Relaxed structures from a DFT study of a vacancy of N in AlN (P63mc)

They can include metastable forms and reference structures, such as a clean host or a free molecule. Learned potentials proposed many of the starting structures, and made any amorphous part.

A periodic cell (Al150N149, charge +1), relaxed in r2SCAN:
299
Lattice="15.5355 0 0 -7.7677 13.4541 0 0 0 14.9367" pbc="T T T"
Al -0.001 1.794 0.001
Al 3.106 1.793 0.002
Al 6.213 1.792 0.003
Al 9.32 1.792 0.003
Al 12.427 1.793 0.002
Al -1.554 4.485 0.002
Al 1.552 4.485 0.002
Al 4.658 4.484 0.005
Al 7.766 4.484 0.011
Al 10.874 4.484 0.005
Al -3.107 7.177 0.003
Al -0.001 7.176 0.001
Al 3.104 7.177 0.003
Al 6.212 7.176 0.011
Al 9.32 7.176 0.011
Al -4.66 9.867 0.003
Al -1.554 9.867 0.001
Al 1.551 9.867 0.001
Al 4.658 9.867 0.003
Al 7.766 9.867 0.005
Al -6.215 12.558 0.002
Al -3.108 12.557 0.001
Al -0.001 12.556 0.001
Al 3.105 12.557 0.001
Al 6.212 12.558 0.002
N -0.001 1.794 1.901
N 3.106 1.794 1.901
N 6.213 1.795 1.903
N 9.32 1.795 1.903
N 12.427 1.794 1.901
N -1.555 4.485 1.901
N 1.552 4.485 1.901
N 4.66 4.485 1.904
N 7.766 4.486 1.91
N 10.873 4.485 1.904
N -3.109 7.175 1.903
N -0.001 7.176 1.901
N 3.107 7.175 1.903
N 6.214 7.175 1.91
N 9.319 7.175 1.91
N -4.663 9.866 1.903
N -1.555 9.866 1.901
N 1.552 9.866 1.901
N 4.66 9.866 1.903
N 7.766 9.865 1.904
N -6.215 12.557 1.901
N -3.108 12.557 1.901
N -0.001 12.558 1.901
N 3.106 12.557 1.901
N 6.213 12.557 1.901
Al 1.552 0.897 2.489
Al 4.658 0.896 2.49
Al 7.766 0.896 2.491
Al 10.874 0.896 2.49
Al 13.981 0.897 2.489
Al -0.001 3.587 2.489
Al 3.104 3.587 2.49
Al 6.211 3.586 2.492
Al 9.322 3.586 2.492
Al 12.429 3.587 2.49
Al -1.554 6.278 2.49
Al 1.551 6.278 2.49
Al 4.656 6.278 2.492
Al 7.766 6.279 2.497
Al 10.876 6.278 2.492
Al -3.107 8.97 2.491
Al -0.001 8.97 2.49
Al 3.105 8.97 2.491
Al 6.212 8.972 2.492
Al 9.321 8.972 2.492
Al -4.662 11.662 2.49
Al -1.555 11.66 2.49
Al 1.552 11.66 2.49
Al 4.659 11.662 2.49
Al 7.766 11.663 2.49
N 1.552 0.897 4.39
N 4.659 0.897 4.391
N 7.766 0.897 4.392
N 10.874 0.897 4.391
N 13.981 0.897 4.39
N -0.001 3.588 4.39
N 3.105 3.588 4.391
N 6.213 3.588 4.396
N 9.32 3.588 4.396
N 12.427 3.588 4.391
N -1.555 6.279 4.391
N 1.552 6.279 4.391
N 4.659 6.279 4.396
N 7.766 6.279 4.409
N 10.874 6.279 4.396
N -3.109 8.97 4.392
N -0.001 8.97 4.391
N 3.106 8.97 4.392
N 6.213 8.97 4.396
N 9.32 8.97 4.396
N -4.662 11.66 4.391
N -1.555 11.66 4.391
N 1.552 11.66 4.391
N 4.659 11.66 4.391
N 7.766 11.661 4.391
Al -0.001 1.794 4.978
Al 3.104 1.793 4.978
Al 6.212 1.789 4.979
Al 9.321 1.789 4.978
Al 12.428 1.793 4.978
Al -1.553 4.484 4.978
Al 1.551 4.484 4.978
Al 4.655 4.482 4.977
Al 7.766 4.477 4.969
Al 10.878 4.482 4.977
Al -3.104 7.177 4.979
Al -0.001 7.176 4.978
Al 3.101 7.177 4.979
Al 6.206 7.18 4.969
Al 9.327 7.18 4.969
Al -4.658 9.87 4.979
Al -1.554 9.867 4.978
Al 1.551 9.867 4.978
Al 4.656 9.87 4.979
Al 7.766 9.872 4.978
Al -6.215 12.559 4.978
Al -3.108 12.557 4.978
Al -0.001 12.556 4.978
Al 3.105 12.557 4.978
Al 6.213 12.559 4.978
N -0.001 1.794 6.879
N 3.106 1.794 6.879
N 6.213 1.795 6.881
N 9.319 1.795 6.881
N 12.427 1.794 6.879
N -1.555 4.485 6.879
N 1.552 4.485 6.879
N 4.659 4.485 6.88
N 7.766 4.485 6.894
N 10.874 4.485 6.88
N -3.11 7.176 6.881
N -0.001 7.176 6.88
N 3.107 7.176 6.881
N 6.213 7.176 6.894
N 9.32 7.176 6.894
N -4.663 9.865 6.881
N -1.555 9.866 6.88
N 1.552 9.866 6.88
N 4.66 9.865 6.881
N 7.766 9.867 6.88
N -6.215 12.557 6.879
N -3.108 12.557 6.88
N -0.001 12.558 6.88
N 3.105 12.557 6.88
N 6.213 12.557 6.879
Al 7.766 6.279 7.373
Al 1.551 0.898 7.467
Al 4.657 0.895 7.466
Al 7.766 0.894 7.467
Al 10.876 0.895 7.466
Al 13.981 0.898 7.467
Al -0.001 3.587 7.467
Al 3.101 3.585 7.467
Al 6.202 3.582 7.463
Al 9.33 3.582 7.463
Al 12.432 3.585 7.467
Al -1.552 6.278 7.466
Al 1.55 6.278 7.466
Al 4.649 6.273 7.463
Al 10.884 6.273 7.463
Al -3.106 8.971 7.467
Al -0.001 8.97 7.468
Al 3.103 8.971 7.467
Al 6.213 8.981 7.463
Al 9.32 8.981 7.463
Al -4.662 11.663 7.466
Al -1.555 11.66 7.468
Al 1.552 11.66 7.468
Al 4.659 11.663 7.466
Al 7.766 11.666 7.467
N 1.552 0.897 9.368
N 4.659 0.9 9.368
N 7.766 0.901 9.369
N 10.873 0.9 9.368
N 13.981 0.897 9.368
N -0.001 3.588 9.368
N 3.107 3.589 9.368
N 6.214 3.598 9.366
N 9.319 3.598 9.366
N 12.426 3.589 9.368
N -1.557 6.277 9.368
N 1.555 6.277 9.368
N 4.669 6.274 9.366
N 10.864 6.274 9.366
N -3.111 8.968 9.369
N -0.001 8.969 9.368
N 3.109 8.968 9.369
N 6.221 8.964 9.366
N 9.311 8.964 9.366
N -4.664 11.659 9.368
N -1.556 11.661 9.368
N 1.553 11.661 9.368
N 4.662 11.659 9.368
N 7.766 11.659 9.368
Al -0.001 1.794 9.958
Al 3.103 1.793 9.959
Al 6.211 1.785 9.961
Al 9.321 1.785 9.96
Al 12.43 1.793 9.959
Al 7.766 4.436 9.971
Al -1.553 4.483 9.959
Al 1.55 4.483 9.959
Al 4.651 4.48 9.964
Al 10.882 4.48 9.964
Al -3.1 7.179 9.96
Al -0.001 7.176 9.958
Al 3.097 7.179 9.961
Al 6.17 7.2 9.971
Al 9.362 7.2 9.971
Al -4.655 9.872 9.961
Al -1.553 9.867 9.958
Al 1.551 9.867 9.958
Al 4.652 9.872 9.961
Al 7.766 9.876 9.964
Al -6.216 12.56 9.959
Al -3.108 12.557 9.958
Al -0.001 12.556 9.958
Al 3.105 12.557 9.958
Al 6.213 12.56 9.959
N 7.766 4.494 11.847
N 6.221 7.171 11.847
N 9.312 7.171 11.847
N -0.001 1.794 11.858
N 3.106 1.794 11.858
N 6.214 1.798 11.857
N 9.319 1.798 11.857
N 12.427 1.794 11.858
N -1.556 4.485 11.858
N 1.553 4.485 11.858
N 4.66 4.485 11.858
N 10.873 4.485 11.858
N -3.113 7.175 11.857
N -0.001 7.175 11.857
N 3.11 7.175 11.857
N -4.665 9.864 11.857
N -1.556 9.866 11.857
N 1.553 9.866 11.857
N 4.662 9.863 11.857
N 7.766 9.866 11.858
N -6.216 12.557 11.858
N -3.109 12.557 11.857
N -0.001 12.559 11.857
N 3.106 12.557 11.857
N 6.213 12.557 11.858
Al 1.552 0.897 12.449
Al 4.658 0.896 12.449
Al 10.875 0.896 12.449
Al 13.981 0.897 12.449
Al -0.001 3.587 12.449
Al -1.554 6.278 12.449
Al 1.551 6.278 12.449
Al -0.001 8.97 12.448
Al -4.662 11.662 12.449
Al -1.555 11.66 12.448
Al 1.552 11.66 12.448
Al 4.659 11.662 12.449
Al 7.766 0.896 12.45
Al 3.102 3.586 12.451
Al 6.205 3.585 12.454
Al 9.327 3.585 12.454
Al 12.431 3.586 12.451
Al 4.653 6.274 12.454
Al 7.766 6.279 12.459
Al 10.879 6.274 12.454
Al -3.107 8.97 12.45
Al 3.105 8.97 12.45
Al 6.214 8.977 12.454
Al 9.319 8.977 12.454
Al 7.766 11.665 12.451
N 1.553 0.897 14.348
N 4.66 0.898 14.348
N 7.766 0.898 14.348
N 10.872 0.898 14.348
N 13.98 0.897 14.348
N -0.001 3.588 14.348
N 3.107 3.589 14.349
N 6.216 3.591 14.349
N 9.317 3.591 14.349
N 12.425 3.589 14.349
N -1.556 6.279 14.348
N 1.553 6.279 14.348
N 4.663 6.28 14.349
N 7.766 6.279 14.349
N 10.87 6.28 14.349
N -3.109 8.969 14.348
N -0.001 8.97 14.347
N 3.107 8.969 14.348
N 6.214 8.966 14.349
N 9.319 8.966 14.349
N -4.662 11.659 14.348
N -1.555 11.66 14.347
N 1.552 11.66 14.347
N 4.66 11.659 14.348
N 7.766 11.659 14.349

A periodic cell (Al150N149, net moment 1 μB), relaxed in r2SCAN:
299
Lattice="15.5355 0 0 -7.7677 13.4541 0 0 0 14.9367" pbc="T T T"
Al 0 1.795 0.003
Al 3.109 1.798 0.002
Al 6.214 1.801 0.008
Al 9.321 1.795 0.003
Al 12.428 1.794 0.001
Al -1.553 4.485 0.003
Al 1.554 4.486 0.003
Al 4.664 4.497 0.007
Al 10.875 4.486 -0.001
Al -3.103 7.176 -0.001
Al 0.004 7.176 0.002
Al 3.119 7.173 0.007
Al -1.55 9.867 0.003
Al 1.559 9.863 0.008
Al -6.212 12.561 -0.001
Al -3.105 12.56 0.003
Al 0.001 12.558 0.006
Al 3.108 12.557 0.003
Al 6.215 12.558 -0.001
N 6.273 7.21 1.834
N -0.001 1.794 1.903
N 3.11 1.801 1.9
N 6.212 1.811 1.912
N 9.32 1.795 1.903
N 12.426 1.793 1.902
N -1.554 4.484 1.903
N 1.552 4.484 1.9
N 4.662 4.516 1.922
N 7.766 4.488 1.899
N 10.874 4.486 1.9
N -3.1 7.177 1.899
N 0.007 7.175 1.9
N 3.134 7.161 1.922
N 9.338 7.181 1.891
N -4.653 9.871 1.898
N -1.547 9.868 1.903
N 1.566 9.857 1.912
N 4.662 9.864 1.899
N 7.78 9.879 1.891
N -6.21 12.563 1.899
N -3.103 12.563 1.903
N 0.003 12.559 1.907
N 3.107 12.556 1.903
N 6.214 12.557 1.9
Al 1.555 0.902 2.491
Al 4.66 0.903 2.494
Al 7.764 0.903 2.494
Al 10.872 0.896 2.491
Al 13.98 0.896 2.491
Al -0.001 3.588 2.495
Al 3.106 3.596 2.493
Al 6.207 3.609 2.509
Al 9.319 3.59 2.49
Al 12.427 3.587 2.491
Al -1.549 6.278 2.491
Al 1.559 6.274 2.493
Al 4.744 6.328 2.483
Al 7.786 6.285 2.471
Al 10.882 6.28 2.487
Al -3.102 8.971 2.489
Al 0.005 8.966 2.494
Al 3.121 8.953 2.509
Al 6.228 8.983 2.471
Al 9.329 8.974 2.483
Al -4.657 11.664 2.489
Al -1.552 11.662 2.493
Al 1.557 11.655 2.494
Al 4.661 11.658 2.49
Al 7.772 11.667 2.487
N 1.547 0.891 4.391
N 4.657 0.899 4.394
N 7.756 0.907 4.394
N 10.868 0.893 4.392
N 13.975 0.892 4.391
N -0.008 3.584 4.395
N 3.081 3.562 4.383
N 6.164 3.637 4.411
N 9.308 3.589 4.39
N 12.42 3.585 4.391
N -1.562 6.276 4.391
N 1.518 6.27 4.383
N 7.786 6.279 4.373
N 10.876 6.279 4.388
N 3.124 8.902 4.411
N -3.105 8.97 4.39
N -0.001 8.966 4.394
N 6.223 8.986 4.373
N 9.326 8.973 4.384
N 1.556 11.645 4.394
N 4.654 11.649 4.39
N -4.659 11.662 4.39
N -1.553 11.661 4.392
N 7.768 11.662 4.388
Al 6.207 7.172 4.884
Al -0.006 1.79 4.98
Al 3.099 1.782 4.984
Al 6.197 1.815 4.984
Al 9.315 1.795 4.981
Al 12.422 1.791 4.98
Al -1.56 4.482 4.98
Al 1.55 4.483 4.986
Al 4.566 4.532 5.029
Al 7.753 4.492 4.979
Al 10.867 4.484 4.977
Al 3.1 7.07 5.028
Al -3.11 7.176 4.98
Al -0.014 7.175 4.984
Al 9.327 7.181 4.975
Al 1.563 9.842 4.984
Al -4.657 9.869 4.977
Al -1.552 9.867 4.981
Al 4.659 9.85 4.979
Al 7.775 9.869 4.975
Al -6.216 12.555 4.98
Al -3.106 12.559 4.981
Al -0.001 12.557 4.98
Al 3.105 12.552 4.981
Al 6.209 12.551 4.977
N 6.183 7.158 6.813
N -0.005 1.79 6.882
N 3.099 1.787 6.884
N 6.211 1.791 6.882
N 9.318 1.793 6.881
N 12.424 1.792 6.88
N -1.56 4.483 6.882
N 1.546 4.481 6.889
N 4.653 4.458 6.924
N 7.761 4.481 6.877
N 10.869 4.484 6.877
N -3.114 7.175 6.88
N -0.01 7.173 6.884
N 3.08 7.183 6.924
N 9.312 7.175 6.874
N -4.663 9.865 6.877
N -1.556 9.866 6.882
N 1.549 9.866 6.882
N 4.654 9.863 6.877
N 7.762 9.859 6.874
N -6.218 12.552 6.88
N -3.109 12.556 6.882
N -0.002 12.556 6.879
N 3.104 12.555 6.881
N 6.21 12.553 6.877
Al 7.75 6.277 7.446
Al 6.204 8.956 7.446
Al 1.547 0.891 7.472
Al 4.657 0.896 7.473
Al 7.764 0.895 7.469
Al 10.871 0.895 7.47
Al 13.977 0.893 7.468
Al -0.008 3.583 7.472
Al 3.092 3.575 7.488
Al 6.214 3.578 7.478
Al 9.317 3.587 7.467
Al 12.422 3.586 7.468
Al -1.563 6.276 7.472
Al 1.535 6.272 7.488
Al 4.639 6.266 7.455
Al 10.867 6.277 7.466
Al -3.11 8.969 7.469
Al -0.003 8.967 7.473
Al 3.099 8.975 7.478
Al 9.318 8.968 7.464
Al -4.663 11.659 7.469
Al -1.555 11.66 7.47
Al 1.55 11.659 7.469
Al 4.658 11.657 7.467
Al 7.762 11.655 7.466
N 1.55 0.894 9.372
N 4.658 0.896 9.373
N 7.765 0.895 9.37
N 10.872 0.895 9.37
N 13.978 0.895 9.369
N -0.006 3.585 9.373
N 3.098 3.583 9.383
N 6.215 3.583 9.376
N 9.319 3.587 9.367
N 12.424 3.586 9.369
N -1.558 6.277 9.372
N 1.544 6.274 9.383
N 4.658 6.278 9.363
N 7.758 6.28 9.351
N 10.871 6.277 9.365
N -3.109 8.969 9.369
N -0.002 8.968 9.373
N 3.103 8.973 9.376
N 6.211 8.961 9.351
N 9.32 8.969 9.362
N -4.662 11.66 9.369
N -1.555 11.66 9.371
N 1.55 11.659 9.37
N 4.658 11.659 9.367
N 7.764 11.658 9.365
Al 9.316 7.175 9.946
Al 7.764 9.863 9.946
Al -0.004 1.791 9.96
Al 3.103 1.79 9.966
Al 6.213 1.792 9.964
Al 9.318 1.793 9.959
Al 12.425 1.792 9.959
Al -1.558 4.483 9.96
Al 1.546 4.481 9.969
Al 4.658 4.483 9.954
Al 7.765 4.485 9.952
Al 10.872 4.484 9.957
Al -3.111 7.175 9.958
Al -0.006 7.175 9.966
Al 3.104 7.175 9.954
Al 6.208 7.173 9.954
Al -4.662 9.866 9.956
Al -1.555 9.866 9.96
Al 1.551 9.867 9.964
Al 4.659 9.865 9.952
Al -6.217 12.554 9.958
Al -3.109 12.556 9.96
Al -0.001 12.557 9.961
Al 3.105 12.555 9.959
Al 6.211 12.556 9.957
N 9.323 7.176 11.847
N 7.769 9.868 11.847
N -0.002 1.793 11.86
N 3.107 1.794 11.866
N 6.214 1.794 11.863
N 9.32 1.794 11.86
N 12.427 1.793 11.859
N -1.555 4.484 11.86
N 1.552 4.484 11.868
N 4.66 4.485 11.856
N 7.768 4.484 11.852
N 10.874 4.484 11.857
N -3.107 7.176 11.858
N -0.001 7.176 11.866
N 3.107 7.175 11.856
N 6.216 7.177 11.854
N -4.66 9.867 11.856
N -1.553 9.867 11.861
N 1.553 9.867 11.863
N 4.66 9.867 11.852
N -6.214 12.558 11.858
N -3.107 12.558 11.861
N 0 12.558 11.862
N 3.106 12.557 11.86
N 6.213 12.557 11.857
Al 1.552 0.897 12.45
Al 10.873 0.897 12.448
Al 13.98 0.897 12.448
Al 6.213 3.59 12.447
Al 9.32 3.588 12.446
Al 12.427 3.587 12.448
Al -1.554 6.278 12.45
Al 4.66 6.279 12.441
Al 7.774 6.277 12.435
Al 10.875 6.279 12.443
Al -3.107 8.97 12.447
Al 3.108 8.968 12.447
Al 6.216 8.976 12.435
Al 9.322 8.97 12.439
Al -4.66 11.661 12.447
Al 4.66 11.66 12.446
Al 7.768 11.661 12.443
Al 4.661 0.897 12.453
Al 7.767 0.898 12.453
Al -0.002 3.587 12.452
Al 3.109 3.589 12.452
Al 1.555 6.28 12.452
Al 0 8.971 12.453
Al -1.553 11.661 12.451
Al 1.553 11.66 12.452
N 1.555 0.901 14.349
N 10.874 0.897 14.349
N 13.981 0.898 14.349
N 9.322 3.588 14.347
N 12.428 3.588 14.349
N -1.55 6.278 14.349
N 4.67 6.284 14.342
N 7.783 6.276 14.329
N 10.88 6.279 14.343
N -3.104 8.971 14.347
N 6.219 8.985 14.329
N 9.325 8.972 14.34
N -4.658 11.663 14.347
N 4.66 11.661 14.347
N 7.77 11.666 14.343
N 4.663 0.9 14.353
N 7.766 0.899 14.354
N 0 3.588 14.351
N 3.113 3.594 14.355
N 6.212 3.594 14.351
N 1.562 6.281 14.355
N 0.004 8.971 14.353
N 3.111 8.965 14.351
N -1.552 11.662 14.351
N 1.554 11.658 14.354
Al 7.769 4.487 14.934
Al 6.235 7.188 14.893
Al 9.329 7.178 14.929
Al -4.657 9.869 14.934
Al 4.663 9.867 14.934
Al 7.774 9.872 14.929

A periodic cell (Al150N149, charge -1), relaxed in r2SCAN:
299
Lattice="15.5355 0 0 -7.7677 13.4541 0 0 0 14.9367" pbc="T T T"
Al 0.002 1.797 0.007
Al 3.112 1.804 0.004
Al 6.214 1.811 0.014
Al 9.321 1.797 0.006
Al 12.428 1.794 0.004
Al -1.551 4.485 0.007
Al 1.56 4.489 0.004
Al 4.667 4.51 0.011
Al 10.875 4.487 0
Al -3.101 7.176 0.001
Al 0.011 7.175 0.004
Al 3.132 7.169 0.011
Al -1.547 9.867 0.007
Al 1.568 9.858 0.014
Al -6.211 12.563 0.001
Al -3.103 12.563 0.007
Al 0.003 12.559 0.011
Al 3.109 12.556 0.006
Al 6.216 12.557 0
N 6.326 7.241 1.753
N 0 1.796 1.906
N 3.112 1.806 1.898
N 6.212 1.823 1.919
N 9.321 1.797 1.904
N 12.427 1.793 1.904
N -1.552 4.484 1.906
N 1.555 4.486 1.899
N 4.663 4.533 1.911
N 7.766 4.491 1.894
N 10.875 4.486 1.901
N -3.095 7.178 1.899
N 0.012 7.175 1.898
N 3.15 7.154 1.911
N 9.35 7.183 1.885
N -4.649 9.874 1.896
N -1.543 9.869 1.906
N 1.577 9.851 1.919
N 4.665 9.863 1.894
N 7.788 9.888 1.885
N -6.206 12.567 1.899
N -3.1 12.566 1.906
N 0.006 12.561 1.912
N 3.109 12.556 1.904
N 6.215 12.558 1.901
Al 1.56 0.907 2.494
Al 4.661 0.911 2.498
Al 7.762 0.91 2.498
Al 10.872 0.896 2.494
Al 13.982 0.897 2.493
Al 0.007 3.592 2.502
Al 3.119 3.609 2.497
Al 6.193 3.635 2.527
Al 9.313 3.595 2.491
Al 12.428 3.588 2.493
Al -1.542 6.28 2.494
Al 1.577 6.279 2.497
Al 7.783 6.294 2.465
Al 10.885 6.282 2.488
Al 4.819 6.37 2.52
Al 3.137 8.928 2.527
Al -3.099 8.971 2.49
Al 0.012 8.963 2.498
Al 6.234 8.975 2.465
Al 9.329 8.975 2.479
Al 1.561 11.649 2.498
Al -4.655 11.667 2.49
Al -1.549 11.663 2.496
Al 4.662 11.651 2.491
Al 7.776 11.668 2.488
N 1.545 0.887 4.393
N 4.657 0.898 4.397
N 7.751 0.911 4.397
N 10.866 0.892 4.394
N 13.974 0.891 4.393
N 3.075 3.544 4.381
N -0.006 3.585 4.401
N 9.303 3.589 4.391
N 12.419 3.585 4.393
N 6.14 3.659 4.429
N -1.566 6.277 4.393
N 1.499 6.273 4.381
N 7.807 6.281 4.367
N 10.88 6.28 4.388
N 3.131 8.87 4.429
N -3.102 8.972 4.391
N -0.001 8.967 4.397
N 6.235 9.002 4.367
N 9.332 8.976 4.38
N 1.557 11.639 4.397
N 4.652 11.645 4.391
N -4.657 11.664 4.391
N -1.553 11.661 4.394
N 7.771 11.664 4.388
Al 6.148 7.138 4.786
Al -0.004 1.792 4.981
Al 3.098 1.784 4.985
Al 6.188 1.835 4.987
Al 9.311 1.797 4.981
Al 12.421 1.79 4.98
Al -1.557 4.483 4.981
Al 1.567 4.493 4.992
Al 7.739 4.502 4.976
Al 10.862 4.486 4.975
Al -3.11 7.176 4.98
Al -0.013 7.174 4.985
Al 9.324 7.182 4.971
Al 1.575 9.824 4.987
Al 4.661 9.834 4.975
Al -4.656 9.869 4.975
Al -1.548 9.868 4.983
Al 7.774 9.866 4.971
Al 3.105 12.547 4.981
Al 6.209 12.546 4.975
Al -6.215 12.555 4.98
Al -3.104 12.562 4.983
Al 0.001 12.558 4.98
Al 4.502 4.601 5.082
Al 3.128 6.981 5.082
N 6.166 7.148 6.775
N -0.009 1.786 6.884
N 3.091 1.774 6.889
N 6.213 1.779 6.886
N 9.317 1.791 6.882
N 12.422 1.79 6.881
N -1.565 4.482 6.884
N 1.54 4.477 6.901
N 7.759 4.476 6.878
N 10.867 4.483 6.876
N -3.12 7.175 6.881
N -0.025 7.172 6.889
N 9.309 7.174 6.872
N -4.664 9.865 6.877
N -1.558 9.866 6.884
N 1.54 9.873 6.886
N 4.648 9.864 6.878
N 7.76 9.856 6.872
N -6.221 12.547 6.881
N -3.11 12.554 6.884
N -0.003 12.556 6.88
N 3.103 12.555 6.882
N 6.208 12.552 6.876
N 4.65 4.407 6.983
N 3.034 7.206 6.983
Al 4.61 6.25 7.401
Al 7.729 6.279 7.421
Al 6.195 8.936 7.421
Al 1.542 0.885 7.473
Al 4.655 0.896 7.474
Al 7.764 0.892 7.469
Al 10.869 0.894 7.469
Al 13.975 0.891 7.468
Al -0.011 3.582 7.473
Al 3.083 3.56 7.505
Al 6.215 3.565 7.486
Al 9.313 3.589 7.463
Al 12.419 3.585 7.468
Al -1.57 6.276 7.473
Al 1.518 6.272 7.505
Al 10.86 6.277 7.462
Al -3.112 8.968 7.468
Al -0.004 8.966 7.474
Al 3.088 8.982 7.486
Al 9.315 8.966 7.458
Al 7.758 11.649 7.462
Al -4.664 11.657 7.468
Al -1.556 11.659 7.471
Al 1.547 11.66 7.469
Al 4.657 11.653 7.463
N 4.653 6.275 9.344
N 7.755 6.279 9.337
N 6.208 8.958 9.337
N 1.546 0.89 9.375
N 4.657 0.894 9.377
N 7.766 0.892 9.372
N 10.871 0.895 9.371
N 13.976 0.894 9.369
N -0.013 3.581 9.376
N 3.084 3.573 9.398
N 6.223 3.573 9.385
N 9.321 3.585 9.364
N 12.422 3.585 9.369
N -1.564 6.276 9.375
N 1.529 6.267 9.398
N 10.869 6.276 9.362
N -3.11 8.969 9.37
N -0.005 8.968 9.377
N 3.099 8.985 9.385
N 9.321 8.97 9.356
N -4.663 11.659 9.37
N -1.556 11.659 9.373
N 1.548 11.661 9.372
N 4.658 11.662 9.364
N 7.762 11.657 9.362
Al 4.656 4.482 9.931
Al 7.765 4.485 9.944
Al 3.102 7.174 9.931
Al 6.199 7.167 9.932
Al 9.31 7.173 9.933
Al 4.659 9.865 9.944
Al 7.76 9.859 9.933
Al -0.007 1.789 9.962
Al 3.1 1.785 9.972
Al 6.213 1.789 9.967
Al 9.317 1.793 9.958
Al 12.424 1.791 9.959
Al -1.561 4.482 9.962
Al 1.539 4.477 9.976
Al 10.87 4.483 9.955
Al -3.115 7.174 9.957
Al -0.012 7.175 9.972
Al -4.664 9.865 9.955
Al -1.556 9.866 9.962
Al 1.548 9.869 9.967
Al -6.22 12.551 9.957
Al -3.11 12.556 9.962
Al -0.002 12.557 9.964
Al 3.104 12.554 9.958
Al 6.21 12.554 9.955
N 4.66 4.483 11.841
N 7.771 4.482 11.842
N 3.105 7.176 11.841
N 6.218 7.178 11.837
N 9.326 7.178 11.833
N 4.659 9.871 11.842
N 7.772 9.87 11.833
N -0.003 1.792 11.862
N 3.107 1.789 11.87
N 6.214 1.791 11.866
N 9.319 1.793 11.86
N 12.426 1.793 11.86
N -1.557 4.484 11.862
N 1.548 4.482 11.873
N 10.874 4.484 11.855
N -3.107 7.176 11.857
N -0.004 7.178 11.87
N -4.659 9.868 11.855
N -1.553 9.868 11.863
N 1.55 9.868 11.866
N -6.214 12.557 11.857
N -3.106 12.557 11.863
N 0 12.558 11.866
N 3.105 12.557 11.86
N 6.213 12.558 11.855
Al 3.112 3.591 12.448
Al 6.211 3.593 12.439
Al 9.319 3.589 12.445
Al 1.559 6.282 12.447
Al 4.659 6.278 12.422
Al 7.776 6.276 12.416
Al 10.874 6.28 12.44
Al -3.107 8.97 12.448
Al 3.11 8.965 12.439
Al 6.215 8.979 12.416
Al 9.32 8.969 12.432
Al -4.66 11.661 12.448
Al 4.66 11.658 12.445
Al 7.768 11.659 12.44
Al 1.552 0.897 12.453
Al 4.662 0.897 12.457
Al 7.766 0.898 12.457
Al 10.873 0.896 12.45
Al 13.98 0.896 12.45
Al -0.002 3.587 12.456
Al 12.426 3.588 12.45
Al -1.555 6.278 12.453
Al 0.001 8.971 12.457
Al -1.553 11.661 12.454
Al 1.553 11.659 12.457
N 3.117 3.597 14.349
N 6.213 3.597 14.342
N 9.323 3.587 14.345
N 1.566 6.283 14.349
N 4.676 6.288 14.316
N 7.796 6.27 14.3
N 10.884 6.28 14.34
N -3.101 8.972 14.348
N 3.114 8.965 14.342
N 6.221 8.999 14.3
N 9.327 8.973 14.332
N -4.656 11.665 14.348
N 4.661 11.663 14.345
N 7.773 11.668 14.34
N 1.556 0.903 14.351
N 4.666 0.902 14.356
N 7.766 0.901 14.358
N 10.874 0.897 14.351
N 13.982 0.898 14.35
N 0.001 3.589 14.353
N 12.43 3.588 14.35
N -1.548 6.278 14.351
N 0.007 8.972 14.356
N -1.55 11.662 14.354
N 1.555 11.657 14.358
Al 6.248 7.195 14.849
Al 7.767 4.491 14.93
Al 9.328 7.178 14.925
Al -4.657 9.869 14.934
Al 4.665 9.864 14.93
Al 7.773 9.871 14.925
